Relaxed surfaces of Cs2BaSiO4 (P21/c)

Miller indices refer to the conventional cell with roughly a = 10.6 Å, b = 6.1 Å, c = 12.4 Å, beta = 125.3°. A slab's termination, or an adsorbate's site, needn't be the most stable one. Unless it was free, the lattice is the bulk crystal's, which may come from another functional.

A (001) slab (8 Ba, 16 Cs, 32 O and 8 Si atoms), relaxed in r2SCAN:
64
Lattice="6.0804 0 0 0 10.6429 0 0 0 35.8825" pbc="T T F"
Cs 2.097 2.641 8.173
Cs 6.019 10.221 8.381
O 0.628 7.539 8.845
Ba 4.542 6.117 9.333
O 5.895 3.754 9.502
O 4.397 1.466 9.777
O 3.369 3.908 10.2
Si 4.717 2.949 10.356
Si 1.116 7.741 10.4
O 2.56 7.029 10.755
O 1.123 9.317 10.815
O 6.045 6.916 11.3
Ba 1.315 4.646 11.55
Cs 4.238 9.547 11.703
O 5.203 2.97 11.926
Cs 1.432 1.11 12.281
Cs 4.147 6.061 13.342
O 2.048 3.814 13.891
Cs 1.213 8.302 13.918
Ba 4.541 2.465 14.367
O 3.179 0.121 14.497
O 5.781 0.093 14.956
O 4.417 8.393 14.962
Si 4.367 9.969 15.353
Si 1.734 4.143 15.479
O 1.699 5.738 15.79
O 0.331 3.404 15.958
O 2.943 3.379 16.332
Ba 1.616 0.991 16.488
Cs 4.816 5.932 16.896
O 4.011 10.225 16.948
Cs 1.795 8.088 17.52
Cs 4.835 2.447 18.363
O 0.971 0.31 18.934
Cs 1.775 4.603 18.986
Ba 4.656 9.544 19.395
O 5.983 7.156 19.55
O 3.371 7.131 19.925
O 4.739 4.797 20.092
Si 4.774 6.392 20.403
Si 1.327 0.566 20.529
O 1.377 2.143 20.921
O 2.741 10.442 20.926
O 0.139 10.414 21.385
Ba 1.501 8.071 21.516
Cs 4.253 2.233 21.964
O 5.088 6.721 21.992
Cs 1.106 4.474 22.541
Cs 4.472 9.425 23.602
O 2.163 7.565 23.956
Cs 1.198 0.988 24.18
Ba 4.355 5.889 24.332
O 3.005 3.619 24.582
O 4.163 1.219 25.068
O 5.6 3.506 25.127
Si 4.156 2.794 25.483
Si 1.677 7.586 25.526
O 0.329 6.627 25.683
O 1.357 9.069 26.105
O 2.855 6.781 26.38
Ba 1.501 4.418 26.549
O 3.668 2.996 27.037
Cs 2.979 0.314 27.501
Cs 5.137 7.894 27.709

A (10-2) slab (8 Ba, 16 Cs, 32 O and 8 Si atoms), relaxed in r2SCAN with the first 24 atoms held:
64
Lattice="6.0804 0 0 0 17.3796 0 0 0 27.6067" pbc="T T F"
Cs 4.768 0.099 11.951
Ba 4.483 4.387 12.017
Cs 4.353 8.789 11.951
Ba 4.637 13.077 12.017
Si 1.701 2.377 12.068
Si 1.34 11.067 12.068
O 1.648 0.87 12.674
Cs 1.28 6.641 12.659
O 1.392 9.56 12.674
Cs 1.76 15.331 12.659
O 2.039 3.523 13.21
O 1.001 12.213 13.21
O 5.079 5.254 14.396
O 4.042 13.944 14.396
Cs 4.32 2.137 14.948
O 4.689 7.907 14.933
Cs 4.8 10.827 14.948
O 4.432 16.597 14.933
Si 4.741 6.401 15.539
Si 4.38 15.09 15.539
Ba 1.443 4.39 15.59
Ba 1.597 13.08 15.59
Cs 1.728 8.679 15.656
Cs 1.312 17.368 15.656
O 4.049 5.026 8.493
O 5.072 13.716 8.493
Cs 4.722 2.1 8.675
Cs 4.399 10.79 8.675
O 4.374 7.835 8.839
O 4.746 16.525 8.839
Si 4.364 6.329 9.434
Cs 1.314 8.438 9.368
Si 4.757 15.019 9.434
Cs 1.726 17.127 9.368
Ba 1.625 4.479 9.453
Ba 1.415 13.169 9.453
O 5.788 6.057 10.266
O 3.333 14.747 10.266
O 3.137 6.227 10.591
O 5.984 14.917 10.591
O 2.883 2.541 10.888
O 0.157 11.231 10.888
O 0.311 2.774 11.243
O 2.73 11.464 11.243
O 3.351 6.003 16.364
O 5.77 14.693 16.364
O 5.924 6.236 16.718
O 3.197 14.926 16.718
O 0.096 2.551 17.016
O 2.944 11.241 17.016
O 2.747 2.721 17.341
O 0.293 11.41 17.341
Cs 4.354 0.34 18.239
Si 1.324 2.449 18.173
Ba 4.665 4.298 18.154
Cs 4.767 9.03 18.239
Si 1.716 11.139 18.173
Ba 4.455 12.988 18.154
O 1.334 0.943 18.768
O 1.706 9.633 18.768
Cs 1.682 6.678 18.932
Cs 1.358 15.368 18.932
O 1.009 3.751 19.114
O 2.031 12.441 19.114
